Relaxed structures from a DFT study of these cases:
- MoO2Cl2 adsorbed on a full inhibitor layer of (dimethylamino)trimethylsilane (bound by SiMe3(NMe2) → SiC5H14N* + ½ H2; 1.8 per nm²) on bare Pt(111)
- the reaction MoO2Cl2 → MoO2Cl* + Cl* at a full inhibitor layer of (dimethylamino)trimethylsilane (bound by SiMe3(NMe2) → SiC5H14N* + ½ H2; 1.8 per nm²) on bare Pt(111)
- the reaction [C5H14NSi]* + MoO2Cl2 → Cl* + [C5H14NSi]MoO2Cl* at a full inhibitor layer of (dimethylamino)trimethylsilane (bound by SiMe3(NMe2) → SiC5H14N* + ½ H2; 1.8 per nm²) on bare Pt(111)
- MoO2Cl2 adsorbed on a full inhibitor layer of (dimethylamino)trimethylsilane (bound by SiMe3(NMe2) → SiC5H14N* + ½ H2; 1.8 per nm²), less one molecule per cell, on bare Pt(111)
- the reaction MoO2Cl2 → MoO2Cl* + Cl* at a full inhibitor layer of (dimethylamino)trimethylsilane (bound by SiMe3(NMe2) → SiC5H14N* + ½ H2; 1.8 per nm²), less one molecule per cell, on bare Pt(111)

They can include metastable forms and reference structures, such as a clean host or a free molecule. Learned potentials proposed many of the starting structures, and made any amorphous part.

A slab (C10Cl2H28MoN2O2Pt100Si2), relaxed in r2SCAN+rVV10 with the first 50 atoms held:
147
Lattice="13.878 0 0 -6.939 12.0187 0 0 0 25" pbc="T T F"
Pt 0 1.602 6
Pt 2.776 1.602 6
Pt 5.551 1.602 6
Pt 8.327 1.602 6
Pt 11.102 1.602 6
Pt -1.388 4.006 6
Pt 1.388 4.006 6
Pt 4.163 4.006 6
Pt 6.939 4.006 6
Pt 9.715 4.006 6
Pt -2.776 6.41 6
Pt 0 6.41 6
Pt 2.776 6.41 6
Pt 5.551 6.41 6
Pt 8.327 6.41 6
Pt -4.163 8.814 6
Pt -1.388 8.814 6
Pt 1.388 8.814 6
Pt 4.163 8.814 6
Pt 6.939 8.814 6
Pt -5.551 11.217 6
Pt -2.776 11.217 6
Pt 0 11.217 6
Pt 2.776 11.217 6
Pt 5.551 11.217 6
Pt 1.388 0.801 8.266
Pt 4.163 0.801 8.266
Pt 6.939 0.801 8.266
Pt 9.715 0.801 8.266
Pt 12.49 0.801 8.266
Pt 0 3.205 8.266
Pt 2.776 3.205 8.266
Pt 5.551 3.205 8.266
Pt 8.327 3.205 8.266
Pt 11.102 3.205 8.266
Pt -1.388 5.609 8.266
Pt 1.388 5.609 8.266
Pt 4.163 5.609 8.266
Pt 6.939 5.609 8.266
Pt 9.715 5.609 8.266
Pt -2.776 8.012 8.266
Pt 0 8.012 8.266
Pt 2.776 8.012 8.266
Pt 5.551 8.012 8.266
Pt 8.327 8.012 8.266
Pt -4.163 10.416 8.266
Pt -1.388 10.416 8.266
Pt 1.388 10.416 8.266
Pt 4.163 10.416 8.266
Pt 6.939 10.416 8.266
Pt 0.008 0.024 10.519
Pt 2.789 0.005 10.484
Pt -1.369 2.377 10.525
Pt 4.169 2.398 10.489
Pt 6.95 2.401 10.486
Pt 9.719 2.415 10.521
Pt -2.751 4.793 10.497
Pt 0.031 4.79 10.542
Pt 2.753 4.784 10.545
Pt 5.541 4.827 10.51
Pt 8.338 4.809 10.513
Pt -1.403 7.195 10.515
Pt 1.398 7.221 10.478
Pt 4.182 7.207 10.503
Pt 9.712 7.198 10.511
Pt -2.779 9.611 10.485
Pt 0.018 9.626 10.536
Pt 2.807 9.618 10.53
Pt 5.575 9.604 10.511
Pt 8.31 9.613 10.504
Pt -1.339 11.997 10.548
Pt 4.143 12.005 10.512
Pt 1.377 2.414 10.604
Pt 6.963 7.194 10.571
Pt 1.399 11.975 10.586
Pt -1.364 3.978 12.742
Pt -4.152 8.833 12.749
Pt 2.812 1.567 12.78
Pt 5.555 1.6 12.769
Pt 8.319 1.555 12.763
Pt 11.13 1.553 12.77
Pt 9.724 3.889 12.774
Pt 4.193 3.988 12.775
Pt 6.923 3.982 12.752
Pt 0.056 6.427 12.755
Pt 2.785 6.41 12.76
Pt -2.665 6.452 12.777
Pt 8.251 6.451 12.804
Pt -1.363 8.836 12.754
Pt 1.43 8.786 12.77
Pt 4.166 8.804 12.801
Pt -5.534 11.203 12.769
Pt -2.777 11.206 12.765
Pt 5.576 11.204 12.753
Pt 5.509 6.387 12.898
Pt 6.925 8.837 12.894
Pt 0.012 1.564 12.972
Pt 1.418 3.975 13.011
Pt 0.024 11.202 13.011
Pt 2.826 11.192 12.971
Cl 9.758 5.589 14.595
C -0.178 1.513 15.02
C 2.988 11.1 15.021
H 3.416 1.694 15.099
H 7.858 2.116 15.084
H 0.301 5.937 15.139
N 1.365 4.106 15.194
Mo 5.855 7.443 15.165
H -1.017 9.238 15.175
N -0.016 11.107 15.198
H -0.166 0.461 15.335
H 12.71 1.914 15.27
H -0.722 4.5 15.336
H 2.676 5.766 15.349
H 3.147 10.051 15.297
H -2.107 11.373 15.332
H 3.895 11.645 15.315
H 5.769 0.858 15.374
H 3.484 4.189 15.372
H 0.747 9.128 15.358
C 0.227 4.957 15.626
C -0.141 9.697 15.648
C 2.606 4.738 15.714
C -1.195 11.842 15.713
O 4.296 7.695 15.799
Cl 7.075 9.321 15.817
Si 1.153 2.426 15.922
Si 1.534 11.818 15.908
C 2.806 1.578 16.003
C 8.34 1.655 15.955
H 9.346 2.082 16.016
O 6.571 6.16 16.005
H 2.635 0.506 16.142
H 0.26 5.097 16.711
H -0.265 9.666 16.735
H 7.785 1.975 16.842
H 2.584 4.759 16.81
H -1.208 11.809 16.81
H 3.388 1.949 16.853
C 0.588 2.656 17.696
C 1.628 11.246 17.692
H -0.43 3.043 17.775
H 1.851 10.182 17.786
H 0.599 1.669 18.168
H 2.45 11.793 18.163
H 1.249 3.299 18.281
H 0.727 11.468 18.269

A slab (C10Cl2H28MoN2O2Pt100Si2), relaxed in r2SCAN+rVV10 with the first 50 atoms held:
147
Lattice="13.878 0 0 -6.939 12.0187 0 0 0 25" pbc="T T F"
Pt 0 1.602 6
Pt 2.776 1.602 6
Pt 5.551 1.602 6
Pt 8.327 1.602 6
Pt 11.102 1.602 6
Pt -1.388 4.006 6
Pt 1.388 4.006 6
Pt 4.163 4.006 6
Pt 6.939 4.006 6
Pt 9.715 4.006 6
Pt -2.776 6.41 6
Pt 0 6.41 6
Pt 2.776 6.41 6
Pt 5.551 6.41 6
Pt 8.327 6.41 6
Pt -4.163 8.814 6
Pt -1.388 8.814 6
Pt 1.388 8.814 6
Pt 4.163 8.814 6
Pt 6.939 8.814 6
Pt -5.551 11.217 6
Pt -2.776 11.217 6
Pt 0 11.217 6
Pt 2.776 11.217 6
Pt 5.551 11.217 6
Pt 1.388 0.801 8.266
Pt 4.163 0.801 8.266
Pt 6.939 0.801 8.266
Pt 9.715 0.801 8.266
Pt 12.49 0.801 8.266
Pt 0 3.205 8.266
Pt 2.776 3.205 8.266
Pt 5.551 3.205 8.266
Pt 8.327 3.205 8.266
Pt 11.102 3.205 8.266
Pt -1.388 5.609 8.266
Pt 1.388 5.609 8.266
Pt 4.163 5.609 8.266
Pt 6.939 5.609 8.266
Pt 9.715 5.609 8.266
Pt -2.776 8.012 8.266
Pt 0 8.012 8.266
Pt 2.776 8.012 8.266
Pt 5.551 8.012 8.266
Pt 8.327 8.012 8.266
Pt -4.163 10.416 8.266
Pt -1.388 10.416 8.266
Pt 1.388 10.416 8.266
Pt 4.163 10.416 8.266
Pt 6.939 10.416 8.266
Pt 0.008 0.023 10.518
Pt 2.79 0.003 10.483
Pt -1.369 2.377 10.524
Pt 4.17 2.398 10.488
Pt 6.951 2.401 10.485
Pt 9.719 2.416 10.522
Pt -2.751 4.793 10.497
Pt 0.031 4.79 10.541
Pt 2.753 4.784 10.546
Pt 5.541 4.827 10.51
Pt 8.338 4.808 10.512
Pt -1.403 7.196 10.514
Pt 1.397 7.221 10.477
Pt 4.182 7.207 10.503
Pt 9.713 7.197 10.512
Pt -2.777 9.611 10.485
Pt 0.019 9.626 10.536
Pt 2.807 9.619 10.53
Pt 5.575 9.603 10.513
Pt 8.31 9.611 10.505
Pt -1.338 11.997 10.548
Pt 4.143 12.006 10.513
Pt 1.377 2.414 10.603
Pt 6.964 7.194 10.573
Pt 1.4 11.976 10.587
Pt -1.365 3.978 12.742
Pt -4.149 8.833 12.748
Pt 2.812 1.568 12.779
Pt 5.555 1.599 12.768
Pt 8.32 1.557 12.764
Pt 11.131 1.555 12.77
Pt 9.724 3.889 12.775
Pt 4.192 3.986 12.775
Pt 6.923 3.98 12.751
Pt 0.056 6.428 12.754
Pt 2.784 6.411 12.759
Pt -2.665 6.451 12.777
Pt 8.252 6.451 12.805
Pt -1.361 8.836 12.755
Pt 1.429 8.787 12.771
Pt 4.166 8.805 12.8
Pt -5.532 11.207 12.767
Pt -2.775 11.206 12.765
Pt 5.576 11.206 12.753
Pt 5.506 6.383 12.896
Pt 6.927 8.84 12.896
Pt 0.012 1.566 12.973
Pt 1.418 3.976 13.01
Pt 0.025 11.203 13.011
Pt 2.826 11.192 12.973
Cl 9.756 5.586 14.597
C -0.176 1.513 15.021
C 2.987 11.101 15.022
H 3.413 1.693 15.093
H 7.866 2.118 15.082
H 0.288 5.935 15.138
N 1.361 4.108 15.195
Mo 5.854 7.406 15.165
H -1.019 9.241 15.175
N -0.017 11.11 15.198
H -0.16 0.461 15.335
H 12.711 1.911 15.272
H -0.728 4.494 15.334
H 2.666 5.774 15.349
H 3.146 10.051 15.299
H -2.108 11.38 15.326
H 3.894 11.646 15.316
H 5.771 0.863 15.376
H 3.479 4.199 15.374
H 0.744 9.131 15.362
C 0.219 4.955 15.625
C -0.144 9.7 15.649
C 2.599 4.746 15.714
C -1.196 11.846 15.713
O 4.3 7.691 15.798
Cl 7.118 9.263 15.788
Si 1.154 2.429 15.923
Si 1.533 11.819 15.91
C 2.808 1.585 16.003
C 8.341 1.657 15.957
H 9.347 2.082 16.025
O 6.543 6.112 16.01
H 2.641 0.514 16.153
H 0.25 5.096 16.71
H -0.271 9.67 16.736
H 3.396 1.965 16.845
H 7.78 1.978 16.84
H 2.576 4.767 16.811
H -1.212 11.809 16.809
C 0.59 2.657 17.697
C 1.624 11.248 17.694
H -0.429 3.038 17.779
H 1.843 10.184 17.789
H 0.608 1.669 18.169
H 2.448 11.792 18.166
H 1.249 3.302 18.282
H 0.724 11.474 18.27
